Relaxed surfaces of Mg13Sb9 (R-3m)

Miller indices refer to the conventional cell with roughly a = 9.1 Å, c = 58.2 Å. A slab's termination, or an adsorbate's site, needn't be the most stable one. Unless it was free, the lattice is the bulk crystal's, which may come from another functional.

A (10-11) slab (52 Mg and 36 Sb atoms), relaxed in r2SCAN+rVV10 with the first 40 atoms held:
88
Lattice="9.1384 0 0 -4.5692 20.1533 0 0 0 30.012" pbc="T T F"
Mg 0 5.068 11.813
Mg 4.569 5.295 11.794
Mg -2.002 13.797 11.826
Mg 2.002 13.797 11.826
Sb 4.569 2.36 12.137
Sb 0 2.213 12.19
Mg 4.569 18.128 12.749
Mg 0 18.268 12.719
Sb 2.279 6.285 12.979
Sb 6.859 6.285 12.979
Sb 0 15.421 13.1
Sb 4.569 14.973 13.166
Mg 2.274 3.437 13.353
Mg 6.864 3.437 13.353
Mg 0 7.846 13.778
Sb -2.313 19.34 13.903
Sb 2.313 19.34 13.903
Mg -2.275 16.414 14.312
Mg 2.275 16.414 14.312
Mg 0 1.036 15.006
Mg 4.569 1.036 15.006
Mg 2.295 5.811 15.7
Mg 6.844 5.811 15.7
Sb 2.256 2.885 16.109
Sb 6.883 2.885 16.109
Mg 4.569 14.379 16.235
Mg -2.295 18.789 16.659
Mg 2.295 18.789 16.659
Sb 0 7.252 16.846
Sb 4.569 6.804 16.912
Sb -2.29 15.94 17.033
Sb 2.29 15.94 17.033
Mg 4.569 3.957 17.293
Mg 0 4.097 17.263
Sb 4.569 20.012 17.822
Sb 0 19.865 17.875
Mg 2.567 8.428 18.186
Mg 6.571 8.428 18.186
Mg 0 16.93 18.218
Mg 4.569 17.158 18.199
Mg 0 0.319 8.11
Sb 2.224 1.883 8.21
Sb 6.914 1.883 8.21
Mg 2.567 4.667 8.559
Mg 6.571 4.667 8.559
Sb 0 5.84 8.987
Sb -2.171 14.385 9.025
Sb 2.171 14.385 9.025
Mg -2.225 17.196 9.051
Mg 2.225 17.196 9.051
Sb 4.569 6.508 9.18
Mg 4.569 1.296 9.376
Mg 0 3.048 9.465
Mg 0 12.442 9.639
Sb 4.569 18.362 9.913
Sb 0 18.655 9.894
Mg 4.569 15.165 10.241
Sb 0 9.638 10.331
Mg 0 15.716 10.338
Mg 1.964 7.553 10.353
Mg 7.174 7.553 10.353
Mg 2.147 0.586 11.111
Mg 6.992 0.586 11.111
Sb 0 11.698 12.453
Sb 4.569 10.362 17.794
Sb 4.569 12.987 18.825
Mg 2.261 1.411 19.084
Mg 6.877 1.411 19.084
Mg -2.529 14.775 19.623
Mg 2.529 14.775 19.623
Mg 4.569 6.338 19.699
Mg 0 6.716 19.66
Sb 0 3.554 20.028
Sb 4.569 3.475 20.145
Mg 4.569 9.288 20.429
Mg 0 19.057 20.532
Mg 4.569 19.363 20.607
Sb 0 15.927 20.918
Mg 2.23 4.824 20.961
Mg 6.908 4.824 20.961
Sb 2.324 7.623 20.981
Sb 6.815 7.623 20.981
Sb 4.569 16.4 21.014
Sb 2.313 0.048 21.879
Sb 6.825 0.048 21.879
Mg -2.185 17.418 21.906
Mg 2.185 17.418 21.906
Mg 4.569 1.535 22.081

A (10-11) slab (78 Mg and 54 Sb atoms), relaxed in r2SCAN+rVV10 with the first 42 atoms held:
132
Lattice="9.1384 0 0 -4.5692 20.1533 0 0 0 37.858" pbc="T T F"
Mg 2.295 5.811 15.7
Mg 6.844 5.811 15.7
Sb 2.256 2.885 16.109
Sb 6.883 2.885 16.109
Mg 4.569 14.379 16.235
Mg -2.295 18.789 16.659
Mg 2.295 18.789 16.659
Sb 0 7.252 16.846
Sb 4.569 6.804 16.912
Sb -2.29 15.94 17.033
Sb 2.29 15.94 17.033
Mg 4.569 3.957 17.293
Mg 0 4.097 17.263
Sb 4.569 20.012 17.822
Sb 0 19.865 17.875
Mg 2.567 8.428 18.186
Mg 6.571 8.428 18.186
Mg 0 16.93 18.218
Mg 4.569 17.158 18.199
Sb 4.569 13.004 18.748
Mg 2.285 1.554 18.929
Mg 6.854 1.554 18.929
Sb 4.569 10.257 19.11
Mg 0 6.331 19.64
Mg 4.569 6.104 19.659
Mg -2.567 14.833 19.672
Mg 2.567 14.833 19.672
Sb 4.569 3.249 20.036
Sb 0 3.396 19.983
Mg 0 19.164 20.595
Mg 4.569 19.304 20.565
Sb 2.29 7.321 20.825
Sb 6.848 7.321 20.825
Sb 4.569 16.457 20.946
Sb 0 16.009 21.012
Mg 2.295 4.473 21.199
Mg 6.844 4.473 21.199
Mg 4.569 8.882 21.624
Sb 2.313 0.223 21.749
Sb 6.825 0.223 21.749
Mg -2.295 17.45 22.158
Mg 2.295 17.45 22.158
Mg 4.569 19.862 8.476
Sb 2.231 1.34 8.587
Sb 6.907 1.34 8.587
Mg 2.611 4.133 8.712
Mg 6.527 4.133 8.712
Sb 0 5.329 8.93
Mg 4.569 0.07 8.973
Sb 4.569 6.122 8.967
Mg -2.251 16.217 9.052
Mg 2.251 16.217 9.052
Mg 0 11.804 9.506
Sb -2.231 13.45 9.462
Sb 2.231 13.45 9.462
Mg 0 2.609 9.715
Sb 0 17.631 9.693
Sb 4.569 17.443 9.756
Mg 2.001 7.173 10.18
Mg 7.137 7.173 10.18
Sb 0 9.18 10.206
Mg 4.569 14.45 10.544
Mg 0 14.884 10.589
Mg 2.286 0.736 11.489
Mg 6.852 0.736 11.489
Mg 4.569 5.313 11.702
Mg 0 5.106 11.827
Sb 4.569 2.336 12.269
Mg -1.917 13 12.316
Mg 1.917 13 12.316
Sb 0 2.243 12.499
Mg 0 17.722 12.552
Mg 4.569 17.727 12.563
Sb 0 10.745 12.672
Sb 2.263 6.411 12.949
Sb 6.875 6.411 12.949
Mg 2.329 3.575 13.418
Mg 6.809 3.575 13.418
Sb 4.569 14.531 13.374
Sb 0 14.875 13.404
Sb -2.297 19.023 13.732
Sb 2.297 19.023 13.732
Mg 0 8.08 13.777
Mg -2.305 16.121 14.288
Mg 2.305 16.121 14.288
Mg 4.569 1.06 14.959
Mg 0 0.987 15.098
Mg 0 2.074 22.764
Mg 4.569 2.165 22.844
Mg 2.313 7.009 23.543
Mg 6.826 7.009 23.543
Sb 2.343 4.108 24.066
Sb 6.796 4.108 24.066
Sb 4.569 8.62 24.492
Mg -2.221 19.792 24.483
Mg 2.221 19.792 24.483
Sb 0 8.143 24.553
Mg 0 14.965 24.903
Sb -2.18 16.891 24.963
Sb 2.18 16.891 24.963
Mg 0 5.286 25.14
Mg 4.569 5.468 25.255
Sb 0 12.109 25.364
Sb 0 0.825 25.457
Sb 4.569 0.965 25.621
Mg -2.005 9.886 25.695
Mg 2.005 9.886 25.695
Mg 4.569 17.925 26.003
Mg 0 18.274 26.188
Mg 2.296 2.638 26.693
Mg 6.842 2.638 26.693
Mg 4.569 8.271 27.347
Mg 0 7.963 27.37
Mg -1.992 16.01 27.696
Mg 1.992 16.01 27.696
Sb 0 13.901 27.779
Sb 0 5.08 27.982
Sb 4.569 5.13 28.003
Mg 0 0.256 28.166
Mg 0 11.073 28.195
Mg 4.569 0.534 28.421
Sb 2.236 9.319 28.522
Sb 6.902 9.319 28.522
Mg 2.313 6.484 28.676
Mg 6.825 6.484 28.676
Sb 4.569 17.262 28.805
Sb 0 17.736 29.045
Sb 2.221 1.468 29.505
Sb 6.918 1.468 29.505
Mg 0 3.006 29.723
Mg -2.43 18.841 29.714
Mg 2.43 18.841 29.714

A (0001) slab (26 Mg and 18 Sb atoms), relaxed in r2SCAN+rVV10:
44
Lattice="9.1384 0 0 -4.5692 7.9141 0 0 0 31.5285" pbc="T T F"
Sb 1.634 0.946 7.322
Mg 3.909 7.535 8.388
Mg 0.04 2.666 8.96
Mg -2.243 6.619 8.96
Sb 6.951 1.304 10.026
Sb -0.003 5.277 9.954
Sb 4.603 5.372 10.026
Sb 2.397 1.387 10.168
Mg 6.817 3.938 11.031
Mg 2.35 4.094 11.021
Mg 0.149 7.906 11.021
Mg 0.111 0.067 11.303
Mg 6.909 1.308 13.036
Mg -0.084 5.23 13.025
Mg 4.584 5.333 13.036
Mg 2.319 1.341 13.328
Sb 6.783 3.919 13.947
Sb 2.283 4.027 13.885
Sb 0.058 7.882 13.885
Sb 0.018 0.013 14.103
Mg -0.057 2.553 15.826
Mg 4.601 2.659 15.802
Mg -2.389 6.592 15.826
Mg 2.237 6.57 15.751
Sb -0.105 5.218 17.136
Sb 6.873 1.192 17.33
Sb 2.32 1.342 17.306
Sb 4.466 5.361 17.33
Mg 6.704 3.873 18.208
Mg 2.207 3.985 18.332
Mg -0.017 7.837 18.332
Mg 0.088 0.053 18.537
Mg -0.185 5.172 20.067
Mg 6.832 1.152 20.406
Mg 4.412 5.345 20.406
Mg 2.341 1.354 20.462
Sb 6.651 3.843 20.979
Sb 2.135 3.996 21.164
Sb -0.043 7.769 21.164
Sb 0.077 0.047 21.48
Mg -0.281 3.009 22.682
Mg -2.106 6.17 22.682
Mg 1.129 5.931 23.036
Sb -0.696 4.877 24.723

A (10-14) slab (52 Mg and 36 Sb atoms), relaxed in r2SCAN+rVV10 with the first 37 atoms held:
88
Lattice="9.1384 0 0 0 22.5953 0 0 0 27.0626" pbc="T T F"
Mg 0 14.179 10.894
Sb 4.569 7.685 11.34
Sb 0 7.566 11.441
Sb 2.279 15.726 11.565
Sb 6.859 15.726 11.565
Mg 4.569 1.852 11.807
Mg 2.285 9.659 11.79
Mg 6.854 9.659 11.79
Mg 0 17.467 11.772
Sb 2.29 3.593 12.014
Sb 6.848 3.593 12.014
Sb 4.569 11.753 12.138
Sb 0 11.633 12.239
Mg 4.569 5.14 12.685
Mg 0 4.933 12.781
Mg 2.274 13.185 12.905
Mg 6.864 13.185 12.905
Mg 0 7.853 14.235
Mg 4.569 7.974 14.158
Mg 2.295 16.226 14.282
Mg 6.844 16.226 14.282
Sb 4.569 1.435 14.641
Mg 2.567 3.471 14.873
Mg 6.571 3.471 14.873
Sb 2.256 9.39 14.896
Sb 6.883 9.39 14.896
Sb 0 17.976 14.856
Sb 4.569 17.579 15.073
Mg 0 11.507 15.289
Mg 4.569 11.507 15.289
Sb 4.569 5.436 15.505
Sb 0 5.039 15.722
Sb 2.256 13.624 15.681
Sb 6.883 13.624 15.681
Mg 2.567 19.544 15.704
Mg 6.571 19.544 15.704
Sb 4.569 21.58 15.936
Mg 0 4.677 7.171
Mg 2.355 12.551 7.522
Mg 6.783 12.551 7.522
Sb 0 1.988 7.708
Mg 4.569 4.01 7.689
Sb 0 20.623 7.745
Sb 2.432 5.81 7.812
Sb 6.706 5.81 7.812
Sb 4.569 14.206 7.947
Sb 0 13.901 7.987
Mg 1.905 22.545 8.408
Mg 7.233 22.545 8.408
Mg 4.569 7.896 8.456
Sb 2.294 9.905 8.457
Sb 6.845 9.905 8.457
Mg 0 8.022 8.601
Mg 1.925 15.977 8.739
Mg 7.214 15.977 8.739
Sb 4.569 1.318 8.892
Sb 0 18.096 8.997
Mg 2.039 3.137 9.274
Mg 7.099 3.137 9.274
Mg 0 11.3 9.417
Mg 4.569 11.305 9.404
Mg 2.3 6.117 10.623
Mg 6.839 6.117 10.623
Mg 4.569 14.339 10.78
Mg 0 15.236 16.336
Mg 2.354 6.875 16.401
Mg 6.784 6.875 16.401
Mg 4.569 15.059 16.472
Mg 2.164 9.904 17.67
Mg 6.974 9.904 17.67
Mg 0 18.182 17.818
Mg 4.569 17.855 17.905
Sb 4.569 11.246 18.341
Mg 0 5.93 18.388
Mg 2.291 13.315 18.544
Mg 6.848 13.315 18.544
Sb 0 11.451 18.639
Mg 4.569 20.935 18.579
Sb 2.304 19.386 18.767
Sb 6.834 19.386 18.767
Sb 0 15.407 19.127
Sb 2.205 7.295 19.234
Sb 6.934 7.295 19.234
Mg 4.569 8.621 19.302
Sb 4.569 15.165 19.348
Mg 0 8.917 19.732
Mg 2.307 16.783 19.703
Mg 6.831 16.783 19.703

A (10-11) slab (52 Mg and 36 Sb atoms), relaxed in r2SCAN+rVV10 with the first 36 atoms held:
88
Lattice="9.1384 0 0 -4.5692 20.1533 0 0 0 29.3178" pbc="T T F"
Mg 0 5.068 11.813
Mg 4.569 5.295 11.794
Mg -2.002 13.797 11.826
Mg 2.002 13.797 11.826
Sb 4.569 2.36 12.137
Sb 0 2.213 12.19
Mg 4.569 18.128 12.749
Mg 0 18.268 12.719
Sb 2.279 6.285 12.979
Sb 6.859 6.285 12.979
Sb 0 15.421 13.1
Sb 4.569 14.973 13.166
Mg 2.274 3.437 13.353
Mg 6.864 3.437 13.353
Mg 0 7.846 13.778
Sb -2.313 19.34 13.903
Sb 2.313 19.34 13.903
Mg -2.275 16.414 14.312
Mg 2.275 16.414 14.312
Mg 0 1.036 15.006
Mg 4.569 1.036 15.006
Mg 2.295 5.811 15.7
Mg 6.844 5.811 15.7
Sb 2.256 2.885 16.109
Sb 6.883 2.885 16.109
Mg 4.569 14.379 16.235
Mg -2.295 18.789 16.659
Mg 2.295 18.789 16.659
Sb 0 7.252 16.846
Sb 4.569 6.804 16.912
Sb -2.29 15.94 17.033
Sb 2.29 15.94 17.033
Mg 4.569 3.957 17.293
Mg 0 4.097 17.263
Sb 4.569 20.012 17.822
Sb 0 19.865 17.875
Sb 2.288 2.024 8.021
Sb 6.85 2.024 8.021
Mg 2.354 4.844 7.995
Mg 6.784 4.844 7.995
Mg 0 0.371 8.128
Mg 4.569 0.464 8.071
Sb 0 5.854 8.949
Sb 4.569 6.16 9.049
Sb -2.195 14.337 8.987
Sb 2.195 14.337 8.987
Mg -2.292 17.119 9.049
Mg 2.292 17.119 9.049
Mg 0 3.049 9.509
Mg 4.569 3.187 9.494
Mg 0 12.471 9.603
Sb 0 18.576 9.836
Sb 4.569 18.422 9.878
Sb 0 9.663 10.196
Mg 4.569 15.056 10.294
Mg 0 15.64 10.301
Mg 1.898 7.565 10.433
Mg 7.24 7.565 10.433
Mg 2.315 0.549 11.291
Mg 6.824 0.549 11.291
Sb 0 11.655 12.378
Sb 4.569 10.218 17.998
Mg 2.467 8.274 18.251
Mg 6.671 8.274 18.251
Mg 0 16.976 18.344
Mg 4.569 17.119 18.272
Sb 4.569 12.934 18.727
Mg 2.03 1.363 19.381
Mg 7.109 1.363 19.381
Mg 4.569 6.105 19.667
Mg -2.536 14.723 19.67
Mg 2.536 14.723 19.67
Mg 0 6.501 19.771
Sb 0 3.546 20.004
Sb 4.569 3.236 20.051
Mg 4.569 9.044 20.566
Mg 4.569 0.232 20.725
Mg 4.569 19.224 20.718
Sb 0 15.639 20.875
Sb 2.342 7.379 21.009
Sb 6.797 7.379 21.009
Sb 4.569 16.333 21.026
Mg 2.335 4.558 21.065
Mg 6.803 4.558 21.065
Mg -1.98 17.569 21.515
Mg 1.98 17.569 21.515
Sb 2.189 0.129 22
Sb 6.95 0.129 22

A (10-11) slab (104 Mg and 72 Sb atoms), relaxed in r2SCAN+rVV10 with the first 80 atoms held:
176
Lattice="9.1384 0 0 0 40.3067 0 0 0 30.012" pbc="T T F"
Mg 0 5.068 11.813
Mg 4.569 5.295 11.794
Mg 2.002 13.797 11.826
Mg 7.137 13.797 11.826
Mg 4.569 25.221 11.813
Mg 0 25.448 11.794
Mg 2.567 33.951 11.826
Mg 6.571 33.951 11.826
Sb 4.569 2.36 12.137
Sb 0 22.514 12.137
Sb 0 2.213 12.19
Sb 4.569 22.367 12.19
Mg 4.569 18.128 12.749
Mg 0 18.268 12.719
Mg 0 38.282 12.749
Mg 4.569 38.422 12.719
Sb 2.279 6.285 12.979
Sb 6.859 6.285 12.979
Sb 2.29 26.439 12.979
Sb 6.848 26.439 12.979
Sb 0 15.421 13.1
Sb 4.569 35.574 13.1
Sb 4.569 14.973 13.166
Sb 0 35.126 13.166
Mg 2.274 3.437 13.353
Mg 6.864 3.437 13.353
Mg 2.295 23.59 13.353
Mg 6.844 23.59 13.353
Mg 0 7.846 13.778
Mg 4.569 27.999 13.778
Sb 2.313 19.34 13.903
Sb 6.825 19.34 13.903
Sb 2.256 39.494 13.903
Sb 6.883 39.494 13.903
Mg 2.275 16.414 14.312
Mg 6.864 16.414 14.312
Mg 2.295 36.568 14.312
Mg 6.844 36.568 14.312
Mg 0 1.036 15.006
Mg 4.569 1.036 15.006
Mg 0 21.189 15.006
Mg 4.569 21.189 15.006
Mg 2.295 5.811 15.7
Mg 6.844 5.811 15.7
Mg 2.275 25.964 15.7
Mg 6.864 25.964 15.7
Sb 2.256 2.885 16.109
Sb 6.883 2.885 16.109
Sb 2.313 23.038 16.109
Sb 6.825 23.038 16.109
Mg 4.569 14.379 16.235
Mg 0 34.533 16.235
Mg 2.295 18.789 16.659
Mg 6.844 18.789 16.659
Mg 2.274 38.942 16.659
Mg 6.864 38.942 16.659
Sb 0 7.252 16.846
Sb 4.569 27.406 16.846
Sb 4.569 6.804 16.912
Sb 0 26.958 16.912
Sb 2.29 15.94 17.033
Sb 6.848 15.94 17.033
Sb 2.279 36.093 17.033
Sb 6.859 36.093 17.033
Mg 4.569 3.957 17.293
Mg 0 4.097 17.263
Mg 0 24.11 17.293
Mg 4.569 24.25 17.263
Sb 4.569 20.012 17.822
Sb 0 40.165 17.822
Sb 0 19.865 17.875
Sb 4.569 40.018 17.875
Mg 2.567 8.428 18.186
Mg 6.571 8.428 18.186
Mg 0 16.93 18.218
Mg 4.569 17.158 18.199
Mg 2.002 28.581 18.186
Mg 7.137 28.581 18.186
Mg 4.569 37.083 18.218
Mg 0 37.311 18.199
Sb 2.291 2.012 8.035
Sb 6.847 2.012 8.035
Mg 2.328 4.828 7.971
Mg 6.81 4.828 7.971
Sb 2.375 22.069 8.034
Sb 6.763 22.069 8.034
Mg 4.569 0.427 8.056
Mg 0 0.376 8.192
Mg 1.956 24.767 8.579
Mg 7.182 24.767 8.579
Sb 0 5.882 8.95
Sb 4.569 6.121 9.019
Mg 2.236 17.544 8.99
Mg 6.903 17.544 8.99
Sb 4.569 26.004 9.02
Sb 2.392 34.442 8.985
Sb 6.747 34.442 8.985
Sb 2.23 14.695 9.064
Sb 6.908 14.695 9.064
Mg 2.27 37.215 9.085
Mg 6.868 37.215 9.085
Sb 0 26.722 9.212
Mg 0 21.936 9.281
Mg 4.569 23.121 9.28
Mg 0 3.073 9.512
Mg 4.569 3.165 9.497
Mg 0 13.073 9.564
Mg 4.569 32.453 9.69
Sb 4.569 38.706 9.837
Sb 0 18.904 9.936
Sb 0 38.558 9.882
Sb 4.569 18.585 9.986
Mg 4.569 15.603 10.323
Mg 2.57 27.654 10.312
Mg 6.568 27.654 10.312
Mg 0 35.091 10.259
Mg 4.569 35.73 10.299
Mg 2.017 7.482 10.444
Mg 7.121 7.482 10.444
Mg 0 16.037 10.356
Sb 4.569 29.729 10.509
Mg 2.579 20.814 10.614
Mg 6.559 20.814 10.614
Sb 0 9.262 11.202
Mg 2.339 0.55 11.296
Mg 6.8 0.55 11.296
Sb 0 11.884 12.21
Sb 4.569 31.918 12.513
Sb 0 30.613 17.499
Sb 4.569 10.341 17.802
Mg 2.231 21.675 18.716
Mg 6.908 21.675 18.716
Sb 4.569 12.963 18.81
Mg 1.99 1.411 19.398
Mg 7.149 1.411 19.398
Sb 0 32.803 19.503
Mg 2.552 14.743 19.568
Mg 6.587 14.743 19.568
Mg 4.569 6.188 19.656
Mg 0 6.622 19.689
Mg 0 26.802 19.713
Mg 1.999 34.878 19.7
Mg 7.139 34.878 19.7
Mg 4.569 27.441 19.753
Sb 0 3.64 20.026
Sb 4.569 3.321 20.076
Sb 4.569 23.974 20.13
Sb 0 23.826 20.175
Mg 0 30.079 20.322
Mg 4.569 9.152 20.448
Mg 0 19.06 20.515
Mg 4.569 19.152 20.5
Mg 4.569 0.289 20.731
Mg 0 39.411 20.732
Sb 4.569 35.81 20.8
Sb 2.339 7.53 20.948
Sb 6.8 7.53 20.948
Mg 2.299 25.317 20.927
Mg 6.84 25.317 20.927
Mg 2.333 4.682 21.022
Mg 6.805 4.682 21.022
Sb 0 16.104 20.993
Sb 2.177 28.09 21.027
Sb 6.961 28.09 21.027
Sb 0 36.528 20.992
Sb 4.569 16.343 21.062
Mg 2.613 37.765 21.433
Mg 6.526 37.765 21.433
Mg 4.569 21.85 21.82
Sb 2.194 0.156 21.978
Sb 6.945 0.156 21.978
Mg 2.241 17.397 22.041
Mg 6.897 17.397 22.041
Sb 2.278 20.213 21.977
Sb 6.86 20.213 21.977
Mg 0 21.799 21.956

A (10-14) slab (104 Mg and 72 Sb atoms), relaxed in r2SCAN+rVV10 with the first 78 atoms held:
176
Lattice="18.2769 0 0 0 22.5953 0 0 0 28.3162" pbc="T T F"
Sb 0 7.566 11.441
Sb 9.138 7.566 11.441
Sb 2.279 15.726 11.565
Sb 6.859 15.726 11.565
Sb 11.418 15.726 11.565
Sb 15.998 15.726 11.565
Mg 4.569 1.852 11.807
Mg 13.708 1.852 11.807
Mg 2.285 9.659 11.79
Mg 6.854 9.659 11.79
Mg 11.423 9.659 11.79
Mg 15.992 9.659 11.79
Mg 0 17.467 11.772
Mg 9.138 17.467 11.772
Sb 2.29 3.593 12.014
Sb 6.848 3.593 12.014
Sb 11.428 3.593 12.014
Sb 15.987 3.593 12.014
Sb 4.569 11.753 12.138
Sb 13.708 11.753 12.138
Sb 0 11.633 12.239
Sb 9.138 11.633 12.239
Mg 4.569 5.14 12.685
Mg 13.708 5.14 12.685
Mg 0 4.933 12.781
Mg 9.138 4.933 12.781
Mg 2.274 13.185 12.905
Mg 6.864 13.185 12.905
Mg 11.413 13.185 12.905
Mg 16.002 13.185 12.905
Mg 0 7.853 14.235
Mg 9.138 7.853 14.235
Mg 4.569 7.974 14.158
Mg 13.708 7.974 14.158
Mg 2.295 16.226 14.282
Mg 6.844 16.226 14.282
Mg 11.433 16.226 14.282
Mg 15.982 16.226 14.282
Sb 4.569 1.435 14.641
Sb 13.708 1.435 14.641
Mg 2.567 3.471 14.873
Mg 6.571 3.471 14.873
Mg 11.706 3.471 14.873
Mg 15.709 3.471 14.873
Sb 2.256 9.39 14.896
Sb 6.883 9.39 14.896
Sb 11.394 9.39 14.896
Sb 16.021 9.39 14.896
Sb 0 17.976 14.856
Sb 9.138 17.976 14.856
Sb 4.569 17.579 15.073
Sb 13.708 17.579 15.073
Mg 0 11.507 15.289
Mg 4.569 11.507 15.289
Mg 9.138 11.507 15.289
Mg 13.708 11.507 15.289
Sb 4.569 5.436 15.505
Sb 13.708 5.436 15.505
Sb 0 5.039 15.722
Sb 9.138 5.039 15.722
Sb 2.256 13.624 15.681
Sb 6.883 13.624 15.681
Sb 11.394 13.624 15.681
Sb 16.021 13.624 15.681
Mg 2.567 19.544 15.704
Mg 6.571 19.544 15.704
Mg 11.706 19.544 15.704
Mg 15.709 19.544 15.704
Sb 4.569 21.58 15.936
Sb 13.708 21.58 15.936
Mg 2.295 6.789 16.296
Mg 6.844 6.789 16.296
Mg 11.433 6.789 16.296
Mg 15.982 6.789 16.296
Mg 0 15.161 16.342
Mg 9.138 15.161 16.342
Mg 4.569 15.041 16.419
Mg 13.708 15.041 16.419
Mg 0 4.136 7.408
Mg 2.524 12.514 7.748
Mg 15.753 12.514 7.748
Sb 2.415 5.411 7.818
Sb 15.862 5.411 7.818
Sb 6.853 5.536 7.846
Sb 11.424 5.536 7.846
Mg 6.598 12.456 7.789
Mg 11.679 12.456 7.789
Sb 4.571 14.434 7.832
Sb 13.706 14.434 7.832
Mg 4.693 3.754 7.912
Mg 13.584 3.754 7.912
Sb 9.138 1.288 8.044
Sb 9.138 13.705 7.984
Sb 0 13.763 7.966
Sb 0 1.401 8.104
Sb 0 17.917 8.169
Sb 9.138 17.864 8.226
Mg 4.689 7.371 8.388
Mg 13.588 7.371 8.388
Sb 6.892 9.71 8.442
Sb 11.385 9.71 8.442
Sb 2.258 9.774 8.406
Sb 16.018 9.774 8.406
Mg 9.138 7.412 8.474
Mg 0 7.971 8.601
Mg 7.175 15.824 8.691
Mg 11.102 15.824 8.691
Mg 1.944 15.887 8.695
Mg 16.333 15.887 8.695
Sb 4.561 0.953 9.1
Sb 13.716 0.953 9.1
Mg 1.858 22.099 9.205
Mg 16.419 22.099 9.205
Mg 7.386 3.018 9.292
Mg 10.89 3.018 9.292
Mg 7.353 22.144 9.313
Mg 10.924 22.144 9.313
Mg 2.151 2.755 9.367
Mg 16.126 2.755 9.367
Mg 9.138 11.119 9.413
Mg 0 11.222 9.393
Mg 4.577 10.353 9.727
Mg 13.7 10.353 9.727
Sb 0 20.02 10.13
Sb 9.138 19.957 10.175
Mg 2.258 6.034 10.566
Mg 16.019 6.034 10.566
Mg 6.839 6.082 10.603
Mg 11.438 6.082 10.603
Mg 4.573 14.315 10.652
Mg 13.704 14.315 10.652
Mg 0 14.17 10.824
Mg 9.138 14.153 10.826
Sb 4.521 7.673 11.362
Sb 13.756 7.673 11.362
Mg 2.245 9.783 17.667
Mg 7.003 9.809 17.658
Mg 11.274 9.809 17.658
Mg 16.032 9.783 17.667
Mg 9.138 18.138 17.777
Mg 0 18.292 17.76
Mg 4.58 17.841 17.889
Mg 13.697 17.841 17.889
Mg 9.138 5.85 18.392
Mg 0 5.858 18.391
Sb 4.609 11.156 18.384
Sb 13.667 11.156 18.384
Mg 2.551 13.196 18.464
Mg 15.726 13.196 18.464
Mg 6.888 13.278 18.535
Mg 11.389 13.278 18.535
Sb 0 11.383 18.607
Sb 9.138 11.386 18.646
Mg 4.598 20.921 18.57
Mg 13.679 20.921 18.57
Sb 6.845 19.346 18.788
Sb 11.432 19.346 18.788
Sb 2.318 19.377 18.787
Sb 15.959 19.377 18.787
Sb 9.138 15.345 19.144
Sb 2.214 7.23 19.191
Sb 6.939 7.229 19.187
Sb 11.337 7.229 19.187
Sb 16.063 7.23 19.191
Sb 0 15.437 19.193
Sb 4.575 15.144 19.331
Sb 13.702 15.144 19.331
Mg 4.59 8.53 19.352
Mg 13.687 8.53 19.352
Mg 0 8.808 19.713
Mg 9.138 8.841 19.742
Mg 6.848 16.747 19.703
Mg 11.429 16.747 19.703
Mg 2.349 16.794 19.731
Mg 15.927 16.794 19.731
Mg 0 13.133 20.801

A (10-17) slab (52 Mg and 36 Sb atoms), relaxed in r2SCAN+rVV10 with the first 39 atoms held:
88
Lattice="9.1384 0 0 -4.5692 27.2066 0 0 0 27.399" pbc="T T F"
Sb 0 11.935 11.312
Sb 4.569 15.695 11.429
Mg -2.275 17.534 11.534
Mg 2.275 17.534 11.534
Mg -2.295 20.827 12.082
Mg 2.295 20.827 12.082
Sb 4.569 26.634 12.051
Sb 0 26.544 12.179
Sb 4.569 22.498 12.327
Mg -2.285 24.521 12.253
Mg 2.285 24.521 12.253
Mg 2.295 1.007 12.424
Mg 6.844 1.007 12.424
Sb 0 22.408 12.455
Mg 2.275 4.301 12.972
Mg 6.864 4.301 12.972
Sb 4.569 6.14 13.077
Sb 0 9.9 13.193
Sb 0 5.811 13.388
Mg 2.002 7.873 13.493
Mg 7.137 7.873 13.493
Sb -2.29 18.716 14.03
Sb 2.29 18.716 14.03
Mg 4.569 16.98 14.278
Mg 4.569 20.383 14.281
Mg 0 20.208 14.427
Sb 2.313 2.147 14.994
Sb 6.825 2.147 14.994
Mg 4.569 23.501 14.975
Mg 0 23.405 15.081
Mg 0 0 15.159
Mg 4.569 0 15.159
Mg 4.569 3.802 15.237
Mg 0 3.705 15.342
Sb -2.256 25.06 15.324
Sb 2.256 25.06 15.324
Mg 4.569 6.999 15.891
Mg 0 6.823 16.037
Mg 0 10.226 16.039
Sb 0 0.644 7.366
Sb 4.569 4.498 7.384
Mg -2.366 26.112 7.375
Mg 2.366 26.112 7.375
Sb 4.569 0.289 7.473
Mg 2.616 2.472 7.668
Mg 6.523 2.472 7.668
Sb -2.304 23.841 8.993
Sb 2.304 23.841 8.993
Mg 0 18.472 9.218
Sb -2.426 19.76 9.431
Sb 2.426 19.76 9.431
Mg 4.569 17.979 9.538
Mg 4.569 21.907 9.504
Mg 4.569 25.452 9.548
Mg 0 22.043 9.597
Mg 0 25.422 9.562
Mg 0 1.553 10.064
Mg 4.569 1.401 10.167
Mg 4.569 4.828 10.221
Sb 2.296 3.074 10.465
Sb 6.842 3.074 10.465
Sb 0 16.084 10.531
Mg -1.843 14.133 11.372
Mg 1.843 14.133 11.372
Sb 2.253 8.532 16.438
Sb 6.886 8.532 16.438
Mg -2.726 19.226 16.826
Mg 2.726 19.226 16.826
Sb 4.569 21.437 16.944
Sb 4.569 17.132 17.13
Sb 0 21.122 17.138
Mg -2.33 23 17.411
Mg 2.33 23 17.411
Mg 2.248 2.575 17.849
Mg 6.891 2.575 17.849
Sb 4.569 4.761 17.873
Mg -2.163 26.256 17.875
Mg 2.163 26.256 17.875
Mg 2.257 6.265 18.048
Mg 6.881 6.265 18.048
Sb 0 4.591 18.103
Sb 0 0.526 18.173
Sb 4.569 0.816 18.381
Mg 0 22.609 19.528
Mg 4.569 25.422 19.765
Sb -2.192 24.156 20.048
Sb 2.192 24.156 20.048
Mg 0 25.859 20.116
